Relaxed crystal structures

Co2TcO4 (Imma), relaxed in r2SCAN+U:
{"group": "Imma", "cell": {"a": 5.948, "b": 6.106, "c": 8.614}, "sites": [["Co", "4e", 0, 0.25, 0.862], ["Co", "4c", 0.25, 0.25, 0.25], ["Tc", "4b", 0, 0, 0.5], ["O", "8h", 0, 0.4854, 0.2668], ["O", "8i", 0.2733, 0.25, -0.0017]]}

CaCoTc2O6 (R3), relaxed in r2SCAN+U:
{"group": "R3", "cell": {"a": 5.344, "c": 13.644}, "sites": [["Ca", "3a", 0, 0, 0.285], ["Co", "3a", 0, 0, 0.802], ["Tc", "3a", 0, 0, 0.0142], ["Tc", "3a", 0, 0, 0.5115], ["O", "9b", 0.0414, 0.337, 0.0916], ["O", "9b", 0.653, 0.9172, 0.5876]]}

PbCoTc2O6 (R3), relaxed in r2SCAN+U:
{"group": "R3", "cell": {"a": 5.441, "c": 13.754}, "sites": [["Pb", "3a", 0, 0, 0.285], ["Co", "3a", 0, 0, 0.8182], ["Tc", "3a", 0, 0, 0.0307], ["Tc", "3a", 0, 0, 0.5255], ["O", "9b", 0.0416, 0.3287, 0.1103], ["O", "9b", 0.6539, 0.892, 0.6031]]}

KBaCo2O4 (I-4), relaxed in r2SCAN+U:
{"group": "I-4", "cell": {"a": 5.867, "c": 7.011}, "sites": [["K", "2b", 0, 0, 0.5], ["Ba", "2d", 0, 0.5, 0.75], ["Co", "2a", 0, 0, 0], ["Co", "2c", 0, 0.5, 0.25], ["O", "8g", 0.1476, 0.2477, 0.1139]]}

CaCoTc2O6 (Pmc21), relaxed in r2SCAN+U:
{"group": "Pmc2_1", "cell": {"a": 7.645, "b": 5.327, "c": 5.384}, "sites": [["Ca", "2a", 0, 0.7331, 0.055], ["Co", "2b", 0.5, 0.7293, 0.9765], ["Tc", "4c", 0.255, 0.2467, 0.0013], ["O", "2a", 0, 0.847, 0.4719], ["O", "2b", 0.5, 0.6379, 0.5821], ["O", "4c", 0.2018, 0.446, 0.3005], ["O", "4c", 0.3093, 0.0822, 0.6683]]}

CaCoTc2O6 (Pc), relaxed in r2SCAN+U:
{"group": "Pc", "cell": {"a": 5.314, "b": 5.415, "c": 9.273, "beta": 124.37}, "sites": [["Ca", "2a", 0, 0.1958, 0], ["Co", "2a", 0.4854, 0.279, 0.4853], ["Tc", "2a", 0.2419, 0.2594, 0.7511], ["Tc", "2a", 0.7401, 0.2518, 0.2498], ["O", "2a", 0.1218, 0.061, 0.3089], ["O", "2a", 0.3869, 0.4294, 0.2134], ["O", "2a", 0.505, 0.0773, 0.688], ["O", "2a", 0.5832, 0.3171, 0.001], ["O", "2a", 0.8741, 0.2122, 0.5029], ["O", "2a", 0.9891, 0.4532, 0.8048]]}

CaCoTc2O6 (R3), relaxed in r2SCAN+U:
{"group": "R3", "cell": {"a": 5.281, "c": 14.521}, "sites": [["Ca", "3a", 0, 0, 0], ["Co", "3a", 0, 0, 0.2749], ["Tc", "3a", 0, 0, 0.4805], ["Tc", "3a", 0, 0, 0.7932], ["O", "9b", 0.0011, 0.6851, 0.8775], ["O", "9b", 0.02, 0.4034, 0.0568]]}
